Relaxed structures: C2/m SrBi2O4(100) on R-3c PrAlO3(11-20)

3 cells of SrBi2O4(100) on 2 of PrAlO3(11-20), with [011] along [2-201]; the film is strained by +1.3% and +0.2% in the plane and −0.4% along its normal. The learned potential PET-MAD placed the film on the substrate, for up to three pairs of terminations. DFT then relaxed up to 6 Å on each side of the interface, with the rest of the substrate held and the rest of the film rigid, and the same atoms of each slab alone.

The interface (28 Al, 24 Bi, 132 O, 28 Pr and 12 Sr atoms), relaxed in r2SCAN+rVV10:
224
Lattice="-0.0646 7.5213 0 -10.6049 0 0 0 0 50.4" pbc="T T F"
O -6.969 0.028 6.89
O -1.667 0.028 6.89
O -8.977 3.734 6.887
O -3.674 3.734 6.887
O -10.651 5.643 7.768
Pr -8.004 5.645 7.809
O -5.349 5.643 7.768
Pr -2.701 5.645 7.809
Pr -7.972 1.882 7.869
O -5.319 1.878 7.945
Pr -2.67 1.882 7.869
O -0.017 1.878 7.945
Al -10.43 3.784 7.991
Al -5.127 3.784 7.991
Al -5.577 7.5 7.992
Al -0.275 7.5 7.992
O -6.758 3.823 9.014
O -1.456 3.823 9.014
O -9.25 7.459 9.022
O -3.948 7.459 9.022
O -9.449 3.829 9.499
O -4.146 3.829 9.499
O -6.559 7.449 9.499
O -1.256 7.449 9.499
O -7.968 1.88 10.459
O -2.666 1.88 10.459
Al -7.96 0.009 10.603
Al -2.658 0.009 10.603
Pr -5.319 1.881 10.589
Pr -0.016 1.881 10.589
Al -7.98 3.751 10.602
Al -2.678 3.751 10.602
Pr -5.35 5.643 10.618
Pr -0.048 5.643 10.618
O -8.003 5.64 10.732
O -2.701 5.64 10.732
O -9.398 0.114 11.819
O -4.096 0.114 11.819
O -6.542 3.647 11.817
O -1.239 3.647 11.817
O -6.757 0.118 12.094
O -1.455 0.118 12.094
O -9.183 3.641 12.094
O -3.881 3.641 12.094
O -5.351 5.641 13.068
O -0.048 5.641 13.068
Al -5.302 0 13.289
Al 0 0 13.289
Pr -7.97 1.88 13.289
Pr -2.667 1.88 13.289
Al -5.335 3.761 13.289
Al -0.032 3.761 13.289
Pr -8.002 5.641 13.289
Pr -2.7 5.641 13.289
O -5.319 1.88 13.509
O -0.016 1.88 13.509
O -6.771 3.916 14.512
O -1.469 3.916 14.512
O -9.233 7.366 14.512
O -3.931 7.366 14.512
O -9.422 3.916 14.732
O -4.12 3.916 14.732
O -6.582 7.366 14.732
O -1.279 7.366 14.732
O -7.97 1.88 15.736
O -2.667 1.88 15.736
Al -7.954 0 15.956
Al -2.651 0 15.956
Pr -5.319 1.88 15.956
Pr -0.016 1.88 15.956
Al -7.986 3.761 15.956
Al -2.683 3.761 15.956
Pr -5.351 5.641 15.956
Pr -0.048 5.641 15.956
O -8.002 5.641 16.176
O -2.7 5.641 16.176
O -9.39 0.155 17.179
O -4.088 0.155 17.179
O -6.55 3.605 17.179
O -1.247 3.605 17.179
O -6.739 0.155 17.4
O -1.436 0.155 17.4
O -9.201 3.605 17.4
O -3.898 3.605 17.4
O -5.351 5.641 18.403
O -0.048 5.641 18.403
Al -5.302 0 18.623
Al 0 0 18.623
Pr -7.97 1.88 18.623
Pr -2.667 1.88 18.623
Al -5.335 3.761 18.623
Al -0.032 3.761 18.623
Pr -8.002 5.641 18.623
Pr -2.7 5.641 18.623
O -5.319 1.88 18.843
O -0.016 1.88 18.843
O -6.815 3.899 19.802
O -1.517 3.89 19.79
O -9.187 7.384 19.798
O -3.88 7.389 19.785
O -9.458 3.887 20.134
O -4.153 3.882 20.113
O -6.547 7.396 20.134
O -1.248 7.401 20.113
O -7.971 1.882 21.116
O -2.673 1.881 21.156
Al -7.956 0.004 21.326
Pr -10.601 1.876 21.279
Pr -5.347 1.891 21.282
Al -7.988 3.759 21.327
Al -2.68 3.767 21.287
Pr -5.355 5.633 21.303
Pr -0.05 5.646 21.308
Al -2.722 7.514 21.286
O -8.004 5.642 21.504
O -2.699 5.639 21.469
O -4.162 0.093 22.348
O -9.463 0.079 22.365
O -6.489 3.688 22.377
O -1.183 3.659 22.364
O -1.473 0.074 22.882
O -3.873 3.694 22.889
O -6.792 0.111 22.964
O -9.155 3.651 22.968
O -0.09 5.629 23.848
Al -10.434 0.011 23.867
Al -5.112 0.037 23.869
Al -5.52 3.749 23.885
Al -0.225 3.724 23.89
O -5.329 5.659 23.86
Pr -2.666 1.881 24.015
Pr -7.991 5.638 24.008
Pr -2.709 5.631 23.974
O -5.302 1.902 24.1
O -0.038 1.856 24.125
Pr -7.978 1.889 24.354
O -1.671 3.784 24.987
O -6.889 3.874 25.041
O -9.117 7.4 25.006
O -3.735 7.507 24.969
O -8.04 1.897 26.882
Bi -5.68 1.201 27.31
Bi -9.414 3.769 27.285
Bi -2.287 6.329 27.439
O -3.503 4.571 27.506
O -7.061 7.027 27.461
Bi -9.193 0.187 27.655
O -10.543 2.06 27.827
Bi -2.094 2.805 27.752
Bi -5.692 5.22 27.819
O -0.855 4.565 27.865
O -4.413 7.023 27.875
O -8.684 4.277 29.096
O -5.545 1.921 29.203
O -1.886 6.875 29.342
O -8.988 0.328 29.698
O -2.181 2.791 29.774
O -5.642 5.29 29.836
Sr -7.746 2.265 30.46
Sr -0.773 4.755 30.472
Sr -4.266 7.257 30.469
Sr -0.705 0.932 30.86
Sr -4.35 3.382 30.935
Sr -7.863 5.923 30.891
O -6.415 0.375 31.566
O -9.977 2.919 31.552
O -2.953 5.358 31.567
O -3.133 1.296 32.081
O -6.689 3.803 32.081
O -10.246 6.31 32.081
Bi -6.389 0.433 33.57
Bi -9.946 2.94 33.57
Bi -2.897 5.447 33.57
O -8.555 1.123 33.698
O -0.578 1.159 33.712
O -1.506 3.63 33.698
O -4.134 3.667 33.712
O -5.063 6.137 33.698
O -7.691 6.174 33.712
Bi -2.724 1.882 33.993
Bi -6.281 4.389 33.993
Bi -9.837 6.897 33.993
Bi -7.961 1.976 36.877
Bi -0.913 4.483 36.877
Bi -4.469 6.99 36.877
O -9.181 0.226 37.167
O -6.551 0.194 37.157
O -10.107 2.702 37.157
O -2.132 2.733 37.167
O -5.689 5.24 37.167
O -3.059 5.209 37.157
Bi -0.737 0.921 37.301
Bi -4.293 3.428 37.301
Bi -7.85 5.935 37.301
O -3.993 0.056 38.788
O -7.55 2.563 38.788
O -0.501 5.07 38.788
O -0.701 0.97 39.316
O -4.257 3.477 39.316
O -7.814 5.984 39.316
Sr -6.374 0.438 39.959
Sr -9.931 2.945 39.959
Sr -2.882 5.452 39.959
Sr -2.928 1.583 40.441
Sr -6.485 4.09 40.441
Sr -10.041 6.598 40.441
O -8.593 1.057 41.088
O -1.545 3.564 41.088
O -5.101 6.071 41.088
O -5.316 1.967 41.596
O -8.872 4.474 41.596
O -1.824 6.981 41.596
Bi -8.579 1.068 43.1
Bi -1.53 3.575 43.1
Bi -5.087 6.082 43.1
O -2.769 1.807 43.206
O -0.138 1.766 43.162
O -6.325 4.315 43.206
O -3.694 4.273 43.162
O -9.882 6.822 43.206
O -7.251 6.78 43.162
Bi -1.356 0.04 43.494
Bi -4.912 2.547 43.494
Bi -8.469 5.054 43.494

The strained slab of C2/m SrBi2O4(100) alone (24 Bi, 48 O and 12 Sr atoms), relaxed in r2SCAN+rVV10:
84
Lattice="-0.0646 7.5213 0 -10.6049 0 0 0 0 30.24" pbc="T T F"
Bi -5.796 1.275 7.05
Bi -9.353 3.782 7.051
Bi -2.304 6.289 7.051
O -7.927 2.024 7.365
O -10.56 2.062 7.411
O -0.88 4.531 7.365
O -3.511 4.569 7.412
O -4.436 7.038 7.365
O -7.068 7.077 7.411
Bi -9.17 0.257 7.481
Bi -2.121 2.764 7.481
Bi -5.678 5.271 7.481
O -5.366 1.889 8.93
O -8.922 4.396 8.93
O -1.874 6.903 8.93
O -9.147 0.28 9.486
O -2.098 2.787 9.486
O -5.655 5.294 9.486
Sr -7.761 2.268 10.107
Sr -0.713 4.774 10.107
Sr -4.269 7.282 10.107
Sr -0.758 0.903 10.61
Sr -4.315 3.411 10.609
Sr -7.871 5.918 10.609
O -6.428 0.379 11.244
O -9.984 2.886 11.244
O -2.936 5.394 11.244
O -3.142 1.287 11.764
O -6.699 3.794 11.764
O -10.255 6.301 11.764
Bi -6.399 0.423 13.253
Bi -9.955 2.93 13.253
Bi -2.907 5.438 13.253
O -8.564 1.114 13.381
O -0.588 1.15 13.395
O -1.516 3.621 13.381
O -4.144 3.657 13.395
O -5.072 6.128 13.381
O -7.701 6.164 13.395
Bi -2.734 1.873 13.676
Bi -6.29 4.38 13.676
Bi -9.847 6.887 13.676
Bi -7.971 1.967 16.56
Bi -0.922 4.474 16.56
Bi -4.479 6.981 16.56
O -6.561 0.185 16.84
O -10.117 2.692 16.84
O -3.069 5.199 16.84
O -9.19 0.217 16.85
O -2.142 2.724 16.85
O -5.698 5.231 16.85
Bi -0.746 0.911 16.984
Bi -4.303 3.418 16.984
Bi -7.859 5.925 16.984
O -4.003 0.046 18.47
O -7.559 2.553 18.47
O -0.511 5.06 18.47
O -0.711 0.961 18.999
O -4.267 3.468 18.999
O -7.824 5.975 18.999
Sr -6.384 0.428 19.642
Sr -9.94 2.935 19.642
Sr -2.892 5.442 19.642
Sr -2.938 1.574 20.124
Sr -6.494 4.081 20.124
Sr -10.051 6.588 20.124
O -8.603 1.048 20.771
O -1.554 3.555 20.771
O -5.111 6.062 20.771
O -5.326 1.957 21.279
O -8.882 4.465 21.279
O -1.834 6.972 21.279
Bi -8.588 1.058 22.783
O -0.147 1.757 22.845
Bi -1.54 3.565 22.783
O -3.704 4.264 22.845
Bi -5.096 6.073 22.783
O -7.26 6.771 22.845
O -2.779 1.798 22.889
O -6.335 4.305 22.889
O -9.892 6.812 22.889
Bi -1.365 0.03 23.177
Bi -4.922 2.538 23.177
Bi -8.479 5.045 23.177

The interface (28 Al, 24 Bi, 132 O, 28 Pr and 12 Sr atoms), relaxed in r2SCAN+rVV10:
224
Lattice="-0.0646 7.5213 0 -10.6049 0 0 0 0 50.4" pbc="T T F"
O -8.955 0.034 6.874
O -3.652 0.034 6.874
O -9.007 3.756 6.929
O -3.704 3.756 6.929
O -5.524 5.655 7.696
O -0.222 5.655 7.696
Pr -8.051 5.664 7.842
Pr -2.749 5.664 7.842
Pr -8.024 1.894 7.879
O -5.431 1.873 7.909
Pr -2.722 1.894 7.879
O -0.128 1.873 7.909
Al -10.49 3.801 8.004
Al -5.188 3.801 8.004
Al -10.496 7.493 7.977
Al -5.194 7.493 7.977
O -6.738 3.827 9.097
O -1.436 3.827 9.097
O -6.696 7.465 9.195
O -1.393 7.465 9.195
O -9.392 7.388 9.391
O -4.09 7.388 9.391
O -9.441 3.869 9.477
O -4.139 3.869 9.477
O -7.99 1.882 10.451
O -2.688 1.882 10.451
Al -7.96 0.009 10.616
Al -2.658 0.009 10.616
Pr -5.331 1.866 10.6
Pr -0.029 1.866 10.6
Al -7.974 3.752 10.615
Al -2.672 3.752 10.615
Pr -5.392 5.663 10.637
Pr -0.09 5.663 10.637
O -7.948 5.639 10.772
O -2.645 5.639 10.772
O -9.311 0.133 11.947
O -4.009 0.133 11.947
O -6.554 3.616 11.855
O -1.251 3.616 11.855
O -6.659 0.131 11.993
O -1.357 0.131 11.993
O -9.197 3.643 12.092
O -3.894 3.643 12.092
O -5.351 5.641 13.083
O -0.048 5.641 13.083
Al -5.302 0 13.303
Al 0 0 13.303
Pr -7.97 1.88 13.303
Pr -2.667 1.88 13.303
Al -5.335 3.761 13.303
Al -0.032 3.761 13.303
Pr -8.002 5.641 13.303
Pr -2.7 5.641 13.303
O -5.319 1.88 13.524
O -0.016 1.88 13.524
O -6.771 3.916 14.527
O -1.469 3.916 14.527
O -9.233 7.366 14.527
O -3.931 7.366 14.527
O -9.422 3.916 14.747
O -4.12 3.916 14.747
O -6.582 7.366 14.747
O -1.279 7.366 14.747
O -7.97 1.88 15.75
O -2.667 1.88 15.75
Al -7.954 0 15.971
Al -2.651 0 15.971
Pr -5.319 1.88 15.971
Pr -0.016 1.88 15.971
Al -7.986 3.761 15.971
Al -2.683 3.761 15.971
Pr -5.351 5.641 15.971
Pr -0.048 5.641 15.971
O -8.002 5.641 16.191
O -2.7 5.641 16.191
O -9.39 0.155 17.194
O -4.088 0.155 17.194
O -6.55 3.605 17.194
O -1.247 3.605 17.194
O -6.739 0.155 17.415
O -1.436 0.155 17.415
O -9.201 3.605 17.415
O -3.898 3.605 17.415
O -5.351 5.641 18.418
O -0.048 5.641 18.418
Al -5.302 0 18.638
Al 0 0 18.638
Pr -7.97 1.88 18.638
Pr -2.667 1.88 18.638
Al -5.335 3.761 18.638
Al -0.032 3.761 18.638
Pr -8.002 5.641 18.638
Pr -2.7 5.641 18.638
O -5.319 1.88 18.858
O -0.016 1.88 18.858
O -9.205 7.372 19.828
O -3.9 7.375 19.827
O -6.709 3.908 19.932
O -9.354 3.936 19.998
O -4.052 3.931 20.003
O -1.394 3.905 19.955
O -6.569 7.367 20.098
O -1.257 7.374 20.12
O -7.924 1.88 21.124
O -2.647 1.881 21.082
Al -7.945 0 21.299
Al -2.652 0.015 21.333
Pr -5.345 1.901 21.309
Pr -0.123 1.907 21.326
Al -2.7 3.748 21.333
Al -7.999 3.766 21.297
Pr -5.359 5.617 21.318
Pr -0.052 5.622 21.301
O -8.009 5.646 21.528
O -2.674 5.647 21.513
O -9.437 0.132 22.42
O -4.16 0.067 22.405
O -9.36 3.608 22.529
O -4.069 3.671 22.542
O -6.669 3.651 22.717
O -6.736 0.128 22.831
O -1.382 3.641 22.767
O -1.46 0.153 22.893
Al -10.467 0.038 23.899
Al -5.167 0.06 23.897
Al -10.456 3.742 23.939
Al -5.166 3.711 23.943
Pr -2.743 5.628 23.925
O -0.194 5.639 23.924
Pr -8.045 1.909 23.992
O -5.526 5.636 23.957
Pr -8.012 5.662 23.993
O -0.098 1.898 24.226
O -5.488 1.893 24.258
Pr -2.61 1.886 24.533
O -8.985 3.837 25.048
O -9.072 7.474 24.982
O -3.787 7.453 24.982
O -3.765 3.86 25.095
O -2.042 1.831 26.872
Bi -0.83 3.632 27.307
Bi -7.925 1.05 27.428
Bi -4.42 5.995 27.408
O -6.606 6.761 27.439
Bi -0.607 0.042 27.694
O -10.088 1.86 27.733
Bi -4.292 2.56 27.787
O -5.68 4.272 27.815
O -2.922 4.222 27.899
Bi -7.852 5.026 27.858
O -9.181 6.916 28.056
O -0.384 4.133 29.233
O -7.43 1.645 29.299
O -4.115 6.684 29.298
O -0.836 0.137 29.688
O -4.164 2.503 29.807
O -7.739 5.083 29.859
Sr -9.908 2.033 30.442
Sr -2.843 4.524 30.46
Sr -6.397 7.062 30.471
Sr -6.413 3.186 30.941
Sr -10.001 5.712 30.902
Sr -2.929 0.647 30.971
O -8.589 0.152 31.577
O -1.504 2.65 31.579
O -5.05 5.165 31.584
O -5.27 1.065 32.099
O -8.826 3.572 32.099
O -1.778 6.079 32.099
Bi -8.526 0.201 33.588
Bi -1.478 2.709 33.588
Bi -5.034 5.216 33.588
O -2.715 0.928 33.73
O -0.087 0.892 33.716
O -6.272 3.435 33.73
O -3.643 3.399 33.716
O -9.828 5.942 33.73
O -7.2 5.906 33.716
Bi -4.861 1.651 34.011
Bi -8.418 4.158 34.011
Bi -1.369 6.665 34.011
Bi -10.098 1.745 36.895
Bi -3.05 4.252 36.895
Bi -6.606 6.759 36.895
O -4.269 2.502 37.185
O -1.639 2.47 37.176
O -7.826 5.009 37.185
O -5.196 4.978 37.176
O -8.752 7.485 37.176
O -0.777 7.516 37.185
Bi -2.874 0.689 37.319
Bi -6.43 3.196 37.319
Bi -9.987 5.704 37.319
O -9.687 2.332 38.805
O -2.638 4.839 38.805
O -6.195 7.346 38.805
O -2.838 0.739 39.334
O -6.394 3.246 39.334
O -9.951 5.753 39.334
Sr -8.511 0.206 39.977
Sr -1.463 2.714 39.977
Sr -5.019 5.221 39.977
Sr -5.065 1.352 40.459
Sr -8.622 3.859 40.459
Sr -1.573 6.366 40.459
O -0.125 0.826 41.106
O -3.682 3.333 41.106
O -7.238 5.84 41.106
O -7.453 1.736 41.614
O -0.405 4.243 41.614
O -3.961 6.75 41.614
Bi -0.111 0.837 43.118
Bi -3.667 3.344 43.118
Bi -7.224 5.851 43.118
O -2.275 1.535 43.18
O -4.906 1.576 43.224
O -5.831 4.042 43.18
O -8.462 4.083 43.224
O -9.388 6.549 43.18
O -1.414 6.591 43.224
Bi -7.049 2.316 43.512
Bi -10.606 4.823 43.512
Bi -3.557 7.33 43.512
